Relaxed structures: I-42m Ag2BaGeS4(001) on P42/mnm MgTa2O6(100)

2 cells of Ag2BaGeS4(001) on 2 of MgTa2O6(100), with [1-10] along [001]; the film is strained by −2.3% and −4.8% in the plane and +5.9% along its normal. The learned potential PET-MAD placed the film on the substrate, for up to three pairs of terminations. DFT then relaxed up to 6 Å on each side of the interface, with the rest of the substrate held and the rest of the film rigid, and the same atoms of each slab alone.

The strained slab of I-42m Ag2BaGeS4(001) alone (24 Ag, 12 Ba, 12 Ge and 48 S atoms), relaxed in r2SCAN+rVV10:
96
Lattice="0 9.1756 0 -9.4115 0 0 0 0 38.4" pbc="T T F"
S -5.532 0.445 7.226
S -5.479 4.133 7.224
S -0.824 5.032 7.223
S -0.777 8.719 7.227
Ag -3.151 4.58 7.271
Ag -7.859 9.167 7.274
Ge -5.503 2.29 8.437
Ge -0.797 6.875 8.436
Ba -0.79 2.29 8.817
Ba -5.494 6.877 8.817
S -7.253 2.319 9.829
S -3.741 2.261 9.815
S -8.445 6.852 9.812
S -2.546 6.904 9.831
Ag -3.15 4.58 10.572
Ag -7.854 9.171 10.572
Ag -7.853 4.59 10.759
Ag -3.146 9.173 10.76
S -0.779 0.512 11.586
S -0.808 4.072 11.583
S -5.485 5.1 11.586
S -5.513 8.659 11.583
Ba -5.498 2.292 12.892
Ge -0.793 2.293 12.874
Ge -5.498 6.881 12.874
Ba -0.792 6.879 12.892
S -8.404 2.292 14.139
S -2.595 2.296 14.136
S -7.301 6.884 14.136
S -3.698 6.88 14.139
Ag -7.849 0.001 15.005
Ag -3.143 0 15.002
Ag -7.849 4.588 15.002
Ag -3.143 4.589 15.005
S -5.497 0.522 15.811
S -5.495 4.062 15.807
S -0.791 5.11 15.811
S -0.789 8.649 15.807
Ge -5.498 2.293 17.108
Ba -0.792 2.292 17.127
Ba -5.498 6.879 17.127
Ge -0.793 6.881 17.108
S -7.301 2.296 18.371
S -3.698 2.292 18.374
S -8.404 6.88 18.374
S -2.595 6.884 18.371
Ag -7.849 0 19.236
Ag -3.143 0.001 19.24
Ag -7.849 4.589 19.24
Ag -3.143 4.588 19.236
S -0.791 0.522 20.046
S -0.789 4.062 20.042
S -5.497 5.11 20.046
S -5.495 8.649 20.042
Ge -0.793 2.293 21.343
Ge -5.498 6.881 21.343
Ba -5.498 2.292 21.362
Ba -0.792 6.879 21.362
S -8.404 2.292 22.609
S -2.595 2.296 22.606
S -7.301 6.884 22.606
S -3.698 6.88 22.609
Ag -7.849 0.001 23.475
Ag -3.143 0 23.471
Ag -7.849 4.588 23.471
Ag -3.143 4.589 23.475
S -5.497 0.522 24.28
S -5.495 4.062 24.276
S -0.791 5.11 24.28
S -0.789 8.649 24.276
Ge -5.498 2.293 25.578
Ba -0.792 2.292 25.596
Ba -5.498 6.879 25.596
Ge -0.793 6.881 25.578
S -7.309 2.31 26.827
S -3.69 2.285 26.829
S -8.396 6.872 26.829
S -2.603 6.898 26.827
Ag -7.857 0.005 27.73
Ag -3.151 4.592 27.73
Ag -3.14 0.007 27.828
Ag -7.846 4.595 27.828
S -0.768 0.565 28.585
S -0.816 4.027 28.556
S -5.473 5.153 28.585
S -5.521 8.615 28.556
Ba -5.502 2.292 29.652
Ba -0.796 6.88 29.652
Ge -0.794 2.308 29.97
Ge -5.5 6.896 29.97
Ag -3.147 0.024 31.147
Ag -7.853 4.612 31.147
S -8.35 2.306 31.177
S -2.648 2.331 31.176
S -7.354 6.919 31.176
S -3.644 6.893 31.177
